Relaxed structures from a DFT study of the aqueous cleavage of the Si-Si bond of SiH2(OH)-SiH3 (a cluster model of silicon) by HF2⁻; 3 further explicit waters

They can include metastable forms and fragments. Learned potentials proposed many of the starting structures.

The reactants' complex (2 F, 13 H, 4 O and 2 Si atoms, charge -1, singlet), relaxed in B3LYP-D4 in a continuum of water:
21
pbc="F F F"
O 0.293 -0.546 0.372
Si 1.588 -1.587 0.39
Si 2.821 -1.14 -1.555
F -3.156 1.47 1.326
F -2.332 2.234 -0.666
O 0.375 2.252 -0.123
O -1.544 -0.441 2.262
O -1.531 -0.164 -1.777
H -2.154 0.278 1.963
H 1.122 -3.001 0.413
H 2.415 -1.371 1.609
H 3.299 0.268 -1.555
H 4.001 -2.042 -1.627
H 1.982 -1.355 -2.763
H -2.768 1.851 0.359
H -0.576 2.354 -0.34
H 0.459 1.292 0.049
H -0.37 -0.539 1.128
H -1.184 -0.135 3.109
H -0.861 -0.381 -1.097
H -1.878 0.702 -1.476

The products' complex (2 F, 13 H, 4 O and 2 Si atoms, charge -1, singlet), relaxed in B3LYP-D4 in a continuum of water:
21
pbc="F F F"
O 0.26 -0.825 1.63
Si 1.142 0.533 2.12
Si -2.48 0.566 0.181
F 2.013 0.465 0.578
F 0.287 0.595 3.643
O 0.382 -2.496 -0.567
O 1.278 1.272 -1.869
O -0.244 -0.829 -2.76
H -0.385 -1.123 2.288
H 2.431 0.33 2.83
H 0.643 1.884 1.761
H -3.702 1.152 -0.428
H -2.485 0.859 1.635
H -2.491 -0.899 -0.039
H 2.103 1.399 -2.362
H 0.353 -1.879 0.2
H -1.288 1.173 -0.453
H 0.157 -1.177 -3.571
H 1.56 0.996 -0.966
H 0.32 -0.056 -2.507
H 0.145 -1.941 -1.342

An intermediate (2 F, 13 H, 4 O and 2 Si atoms, charge -1, singlet), relaxed in B3LYP-D4 in a continuum of water:
21
pbc="F F F"
O 0.005 1.146 -0.091
Si -0.805 0.967 -1.788
Si -0.858 -1.389 -1.679
F -1.494 0.844 -3.427
F 0.681 3.336 0.524
O -1.278 -0.113 2.019
O 2.225 -0.359 0.298
O 1.003 -1.604 2.419
H -0.518 0.764 0.656
H -1.987 1.749 -1.328
H 0.378 1.688 -2.329
H -2.223 -1.903 -1.993
H 0.049 -1.976 -2.71
H -0.463 -1.987 -0.373
H 0.369 2.353 0.252
H -1.401 0.452 2.797
H -0.503 -0.688 2.239
H 2.96 0.22 0.551
H 1.463 0.252 0.113
H 1.519 -1.217 1.667
H 0.876 -2.535 2.183

An intermediate (2 F, 13 H, 4 O and 2 Si atoms, charge -1, singlet), relaxed in B3LYP-D4 in a continuum of water:
21
pbc="F F F"
O 1.491 -0.095 0.596
Si 2.601 0.457 -0.461
Si -1.146 0.562 -2.061
F 4.079 0.183 0.173
F -2.169 -1.824 1.482
O -2.331 0.481 0.992
O -0.119 1.515 2.147
O 0.045 -2.195 -0.019
H 0.958 -0.929 0.39
H 2.572 -0.279 -1.737
H 2.505 1.921 -0.579
H 0.226 1.231 -2.147
H -1.631 0.949 -3.456
H -0.661 -0.846 -2.435
H -2.263 -0.753 1.264
H -1.574 0.912 1.478
H -2.075 0.572 0.004
H 0.521 0.949 1.654
H -0.003 1.276 3.08
H -0.763 -2.146 0.544
H -0.266 -1.943 -0.908

An intermediate (2 F, 13 H, 4 O and 2 Si atoms, charge -1, singlet), relaxed in B3LYP-D4 in a continuum of water:
21
pbc="F F F"
O 1.203 -0.948 0.274
Si -0.1 -1.448 1.787
Si -1.408 0.464 1.364
F 0.15 -0.594 -1.98
F -1.123 -1.989 3.072
O -2.359 -1.264 -2.198
O 1.071 1.833 -2.011
O 2.413 1.49 0.347
H 0.773 -0.856 -0.644
H -0.303 -2.66 0.961
H 1.11 -1.336 2.634
H -1.83 1.1 2.645
H -2.66 0.071 0.652
H -0.739 1.505 0.541
H 1.966 1.729 -0.506
H -1.407 -0.992 -2.094
H -2.802 -0.919 -1.409
H 1.645 1.93 -2.786
H 0.7 0.907 -2.07
H 2.013 2.07 1.012
H 1.688 -0.091 0.408
